Relaxed structures: Pm-3m SrTiO3(100) on Fm-3m NaCl(100)

5 cells of SrTiO3(100) on 5 of NaCl(100), with [01-2] along [01-3]; the film is strained by +0.6% and +0.6% in the plane and −0.1% along its normal. The learned potential PET-MAD placed the film on the substrate, for up to three pairs of terminations. DFT then relaxed up to 6 Å on each side of the interface, with the rest of the substrate held and the rest of the film rigid, and the same atoms of each slab alone.

The interface (35 Cl, 35 Na, 75 O, 25 Sr and 25 Ti atoms), relaxed in r2SCAN+rVV10:
195
Lattice="3.9255 7.8509 0 -7.8509 3.9255 0 0 0 50.4" pbc="T T F"
Cl -1.96 1.96 6.631
Cl -5.885 5.886 6.631
Cl -1.96 5.886 6.631
Cl 1.966 5.886 6.631
Cl -1.96 9.811 6.631
Na -7.848 3.925 6.737
Na -3.922 3.925 6.737
Na 0.003 3.924 6.737
Na -3.922 7.85 6.737
Na 0.003 7.85 6.737
Na -1.952 1.968 9.445
Na -5.877 5.893 9.445
Na -1.952 5.893 9.445
Na 1.974 5.893 9.445
Na -1.952 9.819 9.445
Cl -7.848 3.925 9.476
Cl -3.923 3.925 9.476
Cl 0.002 3.925 9.476
Cl -3.923 7.85 9.476
Cl 0.003 7.85 9.476
Na 0 0 12.243
Cl -1.963 1.963 12.243
Na -3.926 3.925 12.243
Na 0 3.925 12.243
Cl -5.888 5.888 12.243
Cl -1.963 5.888 12.243
Cl 1.963 5.888 12.243
Na -3.925 7.851 12.243
Na 0 7.851 12.243
Cl -1.963 9.814 12.243
Cl 0 0 15.019
Na -1.963 1.963 15.019
Cl -3.926 3.925 15.019
Cl 0 3.925 15.019
Na -5.888 5.888 15.019
Na -1.963 5.888 15.019
Na 1.963 5.888 15.019
Cl -3.925 7.851 15.019
Cl 0 7.851 15.019
Na -1.963 9.814 15.019
Na 0 0 17.795
Cl -1.963 1.963 17.795
Na -3.926 3.925 17.795
Na 0 3.925 17.795
Cl -5.888 5.888 17.795
Cl -1.963 5.888 17.795
Cl 1.963 5.888 17.795
Na -3.925 7.851 17.795
Na 0 7.851 17.795
Cl -1.963 9.814 17.795
Na -5.884 5.886 20.531
Na -2.004 1.931 20.606
Cl -7.823 3.924 20.571
Cl 0.002 3.896 20.57
Cl -3.923 3.952 20.579
Na -1.922 5.92 20.609
Na 1.934 5.926 20.607
Cl 0.004 7.848 20.567
Cl -3.953 7.851 20.579
Na -1.928 9.77 20.609
Na -0.034 3.81 23.262
Na -7.738 3.886 23.264
Na -3.881 4.037 23.288
Na -4.04 7.889 23.288
Cl -2.065 1.973 23.408
Cl -5.885 5.882 23.392
Cl -1.851 5.88 23.406
Cl 1.976 5.989 23.411
Cl -1.969 9.701 23.403
Na 0.011 7.843 23.872
O 0.032 7.817 26.219
O -0.655 2.38 26.318
O -6.314 3.194 26.323
O -3.202 5.365 26.318
O -5.373 8.499 26.314
Sr -3.462 2.693 26.522
Sr -0.389 5.081 26.521
Sr -5.852 5.849 26.5
Sr 2.771 7.389 26.522
Sr -2.692 8.242 26.521
Ti -0.727 2.325 28.201
O -1.923 3.883 28.249
Ti -3.123 5.449 28.2
O 1.216 6.239 28.183
O -1.532 6.629 28.186
Ti 0.037 7.814 28.198
Ti -5.448 8.578 28.198
O 1.606 8.986 28.194
O -1.142 9.377 28.196
O -3.889 9.772 28.249
Ti -2.325 10.974 28.204
O 0.831 3.506 28.289
O -4.68 4.261 28.302
O -7.435 4.676 28.298
O -4.264 7.015 28.293
O -0.767 2.318 30.205
Sr -3.491 2.72 30.244
Sr -0.359 5.05 30.243
O -3.079 5.449 30.205
Sr -5.85 5.848 30.249
Sr 2.798 7.413 30.244
O 0.038 7.805 30.159
Sr -2.722 8.207 30.243
O -5.454 8.614 30.203
O -2.323 10.926 30.207
Ti -0.747 2.313 32.131
O 0.823 3.491 32.131
O -1.925 3.883 32.131
O -4.673 4.276 32.131
O -7.42 4.668 32.131
Ti -3.102 5.453 32.131
O 1.216 6.239 32.131
O -1.532 6.631 32.131
O -4.28 7.024 32.131
Ti 0.038 7.809 32.131
Ti -5.458 8.594 32.131
O 1.608 8.986 32.131
O -1.14 9.379 32.131
O -3.888 9.771 32.131
Ti -2.317 10.949 32.131
O -0.747 2.313 34.079
Sr -3.495 2.706 34.079
Sr -0.354 5.061 34.079
O -3.102 5.453 34.079
Sr -5.85 5.846 34.079
Sr 2.786 7.416 34.079
O 0.038 7.809 34.079
Sr -2.71 8.201 34.079
O -5.458 8.594 34.079
O -2.317 10.949 34.079
Ti -0.747 2.313 36.028
O 0.823 3.491 36.028
O -1.925 3.883 36.028
O -4.673 4.276 36.028
O -7.42 4.668 36.028
Ti -3.102 5.453 36.028
O 1.216 6.239 36.028
O -1.532 6.631 36.028
O -4.28 7.024 36.028
Ti 0.038 7.809 36.028
Ti -5.458 8.594 36.028
O 1.608 8.986 36.028
O -1.14 9.379 36.028
O -3.888 9.771 36.028
Ti -2.317 10.949 36.028
O -0.747 2.313 37.976
Sr -3.495 2.706 37.976
Sr -0.354 5.061 37.976
O -3.102 5.453 37.976
Sr -5.85 5.846 37.976
Sr 2.786 7.416 37.976
O 0.038 7.809 37.976
Sr -2.71 8.201 37.976
O -5.458 8.594 37.976
O -2.317 10.949 37.976
Ti -0.815 2.319 39.893
O 0.859 3.485 39.91
O -1.891 3.878 39.908
O -4.637 4.27 39.91
O -7.387 4.663 39.908
Ti 2.325 4.674 39.893
Ti -3.171 5.459 39.893
O 1.25 6.234 39.908
O -1.496 6.626 39.91
O -4.246 7.019 39.908
Ti -0.03 7.815 39.893
O 1.644 8.981 39.91
O -1.106 9.374 39.908
O -3.851 9.766 39.91
Ti -2.386 10.955 39.893
O -0.715 2.307 41.854
O -3.071 5.447 41.854
O 0.07 7.802 41.854
O -5.426 8.587 41.854
O -2.286 10.943 41.854
Sr -3.542 2.716 41.958
Sr -0.402 5.071 41.958
Sr -5.898 5.856 41.958
Sr 2.739 7.426 41.958
Sr -2.757 8.211 41.958
Ti -0.838 2.33 43.69
Ti 2.303 4.685 43.69
Ti -3.193 5.47 43.69
Ti -0.053 7.825 43.69
Ti -2.408 10.966 43.69
O -2.251 1.134 43.78
O 0.889 3.49 43.78
O -1.861 3.861 43.776
O -4.606 4.275 43.78
O -7.357 4.646 43.776
O 1.279 6.216 43.776
O -1.466 6.63 43.78
O -4.217 7.002 43.776
O -1.076 9.357 43.776
O -3.821 9.77 43.78

The strained slab of Pm-3m SrTiO3(100) alone (75 O, 25 Sr and 25 Ti atoms), relaxed in r2SCAN+rVV10:
125
Lattice="3.9255 7.8509 0 -7.8509 3.9255 0 0 0 30.72" pbc="T T F"
O -0.747 2.309 6.619
O -3.102 5.449 6.619
O 0.039 7.805 6.619
O -5.457 8.59 6.619
O -2.317 10.945 6.619
Sr -3.495 2.705 6.841
Sr -0.355 5.061 6.841
Sr -5.85 5.846 6.841
Sr 2.786 7.416 6.841
Sr -2.71 8.201 6.841
Ti -0.748 2.313 8.515
Ti -3.103 5.453 8.515
Ti 0.037 7.808 8.515
Ti -5.458 8.594 8.515
Ti -2.318 10.949 8.515
O 0.823 3.488 8.56
O -1.925 3.88 8.56
O -4.672 4.273 8.56
O -7.42 4.665 8.56
O 1.216 6.236 8.56
O -1.532 6.628 8.56
O -4.28 7.021 8.56
O 1.608 8.983 8.56
O -1.14 9.376 8.56
O -3.887 9.769 8.56
O -0.747 2.31 10.514
O -3.102 5.45 10.514
O 0.038 7.806 10.514
O -5.458 8.591 10.514
O -2.317 10.946 10.514
Sr -3.493 2.706 10.565
Sr -0.353 5.061 10.565
Sr -5.849 5.846 10.565
Sr 2.787 7.416 10.565
Sr -2.708 8.201 10.565
Ti -0.747 2.311 12.449
O 0.823 3.489 12.449
O -1.925 3.881 12.449
O -4.672 4.274 12.449
O -7.42 4.667 12.449
Ti -3.102 5.452 12.449
O 1.216 6.237 12.449
O -1.532 6.629 12.449
O -4.28 7.022 12.449
Ti 0.038 7.807 12.449
Ti -5.457 8.592 12.449
O 1.608 8.984 12.449
O -1.139 9.377 12.449
O -3.887 9.77 12.449
Ti -2.317 10.947 12.449
O -0.747 2.311 14.397
Sr -3.495 2.704 14.397
Sr -0.354 5.059 14.397
O -3.102 5.452 14.397
Sr -5.85 5.844 14.397
Sr 2.786 7.414 14.397
O 0.038 7.807 14.397
Sr -2.71 8.199 14.397
O -5.457 8.592 14.397
O -2.317 10.947 14.397
Ti -0.747 2.311 16.345
O 0.823 3.489 16.345
O -1.925 3.881 16.345
O -4.672 4.274 16.345
O -7.42 4.667 16.345
Ti -3.102 5.452 16.345
O 1.216 6.237 16.345
O -1.532 6.629 16.345
O -4.28 7.022 16.345
Ti 0.038 7.807 16.345
Ti -5.457 8.592 16.345
O 1.608 8.984 16.345
O -1.139 9.377 16.345
O -3.887 9.77 16.345
Ti -2.317 10.947 16.345
O -0.747 2.311 18.294
Sr -3.495 2.704 18.294
Sr -0.354 5.059 18.294
O -3.102 5.452 18.294
Sr -5.85 5.844 18.294
Sr 2.786 7.414 18.294
O 0.038 7.807 18.294
Sr -2.71 8.199 18.294
O -5.457 8.592 18.294
O -2.317 10.947 18.294
Ti -0.815 2.317 20.21
O 0.859 3.483 20.227
O -1.891 3.876 20.226
O -4.636 4.268 20.227
O -7.386 4.661 20.226
Ti 2.325 4.672 20.21
Ti -3.171 5.457 20.21
O 1.25 6.232 20.226
O -1.496 6.624 20.227
O -4.246 7.017 20.226
Ti -0.03 7.813 20.21
O 1.644 8.979 20.227
O -1.106 9.372 20.226
O -3.851 9.764 20.227
Ti -2.385 10.953 20.21
O -0.715 2.305 22.171
O -3.071 5.445 22.171
O 0.07 7.8 22.171
O -5.426 8.585 22.171
O -2.285 10.941 22.171
Sr -3.542 2.714 22.276
Sr -0.402 5.069 22.276
Sr -5.897 5.854 22.276
Sr 2.739 7.424 22.276
Sr -2.757 8.209 22.276
Ti -0.838 2.328 24.007
Ti 2.303 4.683 24.007
Ti -3.193 5.468 24.007
Ti -0.053 7.823 24.007
Ti -2.408 10.964 24.007
O -2.251 1.132 24.098
O 0.89 3.488 24.098
O -1.861 3.859 24.094
O -4.606 4.273 24.098
O -7.357 4.644 24.094
O 1.279 6.214 24.094
O -1.466 6.628 24.098
O -4.216 7 24.094
O -1.076 9.355 24.094
O -3.821 9.768 24.098

The interface (35 Cl, 35 Na, 75 O, 25 Sr and 25 Ti atoms), relaxed in r2SCAN+rVV10:
195
Lattice="3.9255 7.8509 0 -7.8509 3.9255 0 0 0 50.4" pbc="T T F"
Cl -1.96 1.96 6.737
Cl -5.885 5.886 6.737
Cl -1.96 5.886 6.737
Cl 1.966 5.886 6.737
Cl -1.96 9.811 6.737
Na -7.848 3.925 6.842
Na -3.922 3.925 6.842
Na 0.003 3.924 6.842
Na -3.922 7.85 6.842
Na 0.003 7.85 6.842
Na -1.952 1.968 9.55
Cl -7.848 3.925 9.581
Cl -3.923 3.925 9.581
Cl 0.002 3.925 9.581
Na -5.877 5.893 9.55
Na -1.952 5.893 9.55
Na 1.974 5.893 9.55
Cl -3.923 7.85 9.581
Cl 0.003 7.85 9.581
Na -1.952 9.819 9.55
Na 0 0 12.349
Cl -1.963 1.963 12.349
Na -3.926 3.925 12.349
Na 0 3.925 12.349
Cl -5.888 5.888 12.349
Cl -1.963 5.888 12.349
Cl 1.963 5.888 12.349
Na -3.925 7.851 12.349
Na 0 7.851 12.349
Cl -1.963 9.814 12.349
Cl 0 0 15.124
Na -1.963 1.963 15.124
Cl -3.926 3.925 15.124
Cl 0 3.925 15.124
Na -5.888 5.888 15.124
Na -1.963 5.888 15.124
Na 1.963 5.888 15.124
Cl -3.925 7.851 15.124
Cl 0 7.851 15.124
Na -1.963 9.814 15.124
Na 0 0 17.9
Cl -1.963 1.963 17.9
Na -3.926 3.925 17.9
Na 0 3.925 17.9
Cl -5.888 5.888 17.9
Cl -1.963 5.888 17.9
Cl 1.963 5.888 17.9
Na -3.925 7.851 17.9
Na 0 7.851 17.9
Cl -1.963 9.814 17.9
Na -1.961 9.812 20.631
Cl -0.003 0.045 20.685
Na -2.007 1.925 20.683
Cl -3.878 3.928 20.695
Cl -0.006 3.933 20.66
Na -5.853 5.848 20.672
Na -2.007 5.933 20.688
Na 2.002 5.928 20.677
Cl -0.001 7.799 20.697
Cl -3.976 7.853 20.691
Na 0.015 3.923 23.247
Cl -1.958 9.803 23.248
Cl -2.045 1.879 23.522
Na -7.736 3.941 23.54
Cl -5.819 5.806 23.489
Cl 2.05 5.981 23.532
Na -3.909 3.82 23.577
Cl -2.069 5.985 23.565
Na -0.104 7.816 23.581
Na -3.971 7.961 23.566
O -4.312 3.071 26.038
O -0.798 8.117 26.038
O -3.567 8.469 26.021
O -3.248 11.302 26.014
Ti -3.116 1.69 26.248
Ti 3.062 6.343 26.223
Ti -2.326 7.102 26.202
Ti -5.56 4.824 26.251
O -4.01 5.78 26.281
O 1.926 7.781 26.286
O 1.106 2.294 26.358
O -1.594 2.699 26.405
O 1.505 5.012 26.36
O -1.201 5.386 26.397
Ti -0.023 3.975 26.463
Sr -2.004 9.821 27.9
Sr 0.35 6.733 28.045
Sr -5.07 7.486 28.034
Sr -0.425 1.149 28.09
Sr -2.824 4.348 28.07
O -5.583 4.528 28.095
O -2.37 7.13 28.089
O 0.61 9.388 28.096
O -4.626 10.122 28.084
O -0.01 3.841 28.243
O -3.971 5.83 30.01
O 1.93 7.791 30.008
Ti -3.189 1.614 30.079
O -1.624 2.68 30.072
O -4.356 3.089 30.108
Ti -0.026 3.97 30.121
Ti -5.538 4.732 30.08
O 1.536 5.061 30.087
O -1.229 5.444 30.073
O -6.705 6.211 30.092
Ti 3.123 6.304 30.076
Ti -2.378 7.113 30.07
O -0.82 8.179 30.11
O -3.58 8.576 30.103
O -3.185 11.33 30.109
Sr -0.43 1.148 32.011
O -0.038 3.896 32.011
Sr -2.786 4.289 32.011
O -5.534 4.681 32.011
O 3.103 6.251 32.011
Sr 0.355 6.644 32.011
O -2.393 7.037 32.011
Sr -5.141 7.429 32.011
O 0.747 9.392 32.011
Sr -2.001 9.784 32.011
O 1.14 2.326 33.959
O -1.608 2.719 33.959
O -4.356 3.111 33.959
Ti -0.038 3.896 33.959
Ti -5.534 4.681 33.959
O 1.532 5.074 33.959
O -1.216 5.466 33.959
O -3.963 5.859 33.959
Ti 3.103 6.251 33.959
Ti -2.393 7.037 33.959
O 1.925 7.822 33.959
O -0.823 8.214 33.959
O -3.571 8.607 33.959
Ti 0.747 9.392 33.959
O -3.178 11.354 33.959
Sr -0.43 1.148 35.908
O -0.038 3.896 35.908
Sr -2.786 4.289 35.908
O -5.534 4.681 35.908
O 3.103 6.251 35.908
Sr 0.355 6.644 35.908
O -2.393 7.037 35.908
Sr -5.141 7.429 35.908
O 0.747 9.392 35.908
Sr -2.001 9.784 35.908
O 1.14 2.326 37.856
O -1.608 2.719 37.856
O -4.356 3.111 37.856
Ti -0.038 3.896 37.856
Ti -5.534 4.681 37.856
O 1.532 5.074 37.856
O -1.216 5.466 37.856
O -3.963 5.859 37.856
Ti 3.103 6.251 37.856
Ti -2.393 7.037 37.856
O 1.925 7.822 37.856
O -0.823 8.214 37.856
O -3.571 8.607 37.856
Ti 0.747 9.392 37.856
O -3.178 11.354 37.856
Sr -0.423 1.153 39.741
Sr -2.778 4.293 39.741
Sr 0.362 6.648 39.741
Sr -5.133 7.433 39.741
Sr -1.993 9.788 39.741
O -0.041 3.892 39.784
O -5.536 4.678 39.784
O 3.1 6.248 39.784
O -2.396 7.033 39.784
O 0.744 9.388 39.784
O 1.14 2.325 41.744
O -1.61 2.716 41.744
O -4.356 3.11 41.744
O 1.531 5.071 41.744
O -1.215 5.465 41.744
O -3.965 5.856 41.744
O 1.925 7.821 41.744
O -0.825 8.211 41.744
O -3.571 8.606 41.744
O -3.18 11.351 41.744
Ti -0.022 3.906 41.791
Ti -5.518 4.691 41.791
Ti 3.118 6.261 41.791
Ti -2.378 7.046 41.791
Ti 0.763 9.402 41.791
Sr -0.415 1.158 43.463
Sr -2.77 4.298 43.463
Sr 0.37 6.654 43.463
Sr -5.126 7.439 43.463
Sr -1.985 9.794 43.463
O -0.044 3.889 43.683
O -5.54 4.674 43.683
O 3.096 6.244 43.683
O -2.4 7.029 43.683
O 0.741 9.385 43.683

The strained slab of Pm-3m SrTiO3(100) alone (75 O, 25 Sr and 25 Ti atoms), relaxed in r2SCAN+rVV10:
125
Lattice="3.9255 7.8509 0 -7.8509 3.9255 0 0 0 30.72" pbc="T T F"
O -1.54 2.714 6.627
O -4.291 3.087 6.628
O 1.6 5.069 6.627
O -1.15 5.442 6.628
O -3.896 5.855 6.627
O -6.646 6.228 6.628
O 1.99 7.798 6.628
O -0.755 8.21 6.627
O -3.506 8.583 6.628
O -3.111 11.35 6.627
Ti -0.13 3.906 6.706
Ti -5.626 4.691 6.706
Ti 3.01 6.262 6.706
Ti -2.486 7.047 6.706
Ti 0.655 9.402 6.706
Sr -0.475 1.152 8.431
Sr -2.83 4.292 8.431
Sr 0.31 6.647 8.431
Sr -5.186 7.433 8.431
Sr -2.045 9.788 8.431
O -0.005 3.887 8.542
O -5.501 4.672 8.542
O -2.36 7.027 8.542
O 0.78 9.382 8.542
O -4.715 10.167 8.542
O -1.578 2.709 10.493
O -4.325 3.101 10.493
Ti -0.104 3.905 10.504
Ti -5.6 4.69 10.504
O 1.563 5.064 10.493
O -1.185 5.456 10.493
O -3.933 5.849 10.493
O -6.681 6.241 10.493
Ti 3.036 6.26 10.504
Ti -2.459 7.045 10.504
O 1.955 7.811 10.493
O -0.792 8.205 10.493
O -3.54 8.597 10.493
Ti 0.681 9.401 10.504
O -3.148 11.345 10.493
Sr -0.431 1.144 12.426
O -0.038 3.892 12.426
Sr -2.786 4.285 12.426
O -5.534 4.677 12.426
O 3.102 6.247 12.426
Sr 0.354 6.64 12.426
O -2.393 7.033 12.426
Sr -5.141 7.425 12.426
O 0.747 9.388 12.426
Sr -2.001 9.78 12.426
O 1.139 2.322 14.374
O -1.608 2.715 14.374
O -4.356 3.107 14.374
Ti -0.038 3.892 14.374
Ti -5.534 4.677 14.374
O 1.532 5.07 14.374
O -1.216 5.462 14.374
O -3.964 5.855 14.374
Ti 3.102 6.247 14.374
Ti -2.393 7.033 14.374
O 1.925 7.818 14.374
O -0.823 8.21 14.374
O -3.571 8.603 14.374
Ti 0.747 9.388 14.374
O -3.179 11.351 14.374
Sr -0.431 1.144 16.323
O -0.038 3.892 16.323
Sr -2.786 4.285 16.323
O -5.534 4.677 16.323
O 3.102 6.247 16.323
Sr 0.354 6.64 16.323
O -2.393 7.033 16.323
Sr -5.141 7.425 16.323
O 0.747 9.388 16.323
Sr -2.001 9.78 16.323
O 1.139 2.322 18.271
O -1.608 2.715 18.271
O -4.356 3.107 18.271
Ti -0.038 3.892 18.271
Ti -5.534 4.677 18.271
O 1.532 5.07 18.271
O -1.216 5.462 18.271
O -3.964 5.855 18.271
Ti 3.102 6.247 18.271
Ti -2.393 7.033 18.271
O 1.925 7.818 18.271
O -0.823 8.21 18.271
O -3.571 8.603 18.271
Ti 0.747 9.388 18.271
O -3.179 11.351 18.271
Sr -0.423 1.149 20.155
O -0.041 3.888 20.199
Sr -2.778 4.289 20.155
O -5.537 4.674 20.199
O 3.099 6.244 20.199
Sr 0.362 6.644 20.155
O -2.396 7.029 20.199
Sr -5.134 7.429 20.155
O 0.744 9.384 20.199
Sr -1.993 9.785 20.155
O 1.14 2.321 22.159
O -1.61 2.712 22.159
O -4.356 3.106 22.159
Ti -0.023 3.902 22.206
Ti -5.519 4.687 22.206
O 1.53 5.067 22.159
O -1.216 5.461 22.159
O -3.965 5.852 22.159
Ti 3.118 6.257 22.206
Ti -2.378 7.043 22.206
O 1.925 7.817 22.159
O -0.825 8.207 22.159
O -3.571 8.602 22.159
Ti 0.762 9.398 22.206
O -3.18 11.348 22.159
Sr -0.415 1.154 23.878
Sr -2.771 4.295 23.878
Sr 0.37 6.65 23.878
Sr -5.126 7.435 23.878
Sr -1.986 9.79 23.878
O -0.044 3.885 24.098
O -5.54 4.67 24.098
O 3.096 6.24 24.098
O -2.4 7.025 24.098
O 0.741 9.381 24.098
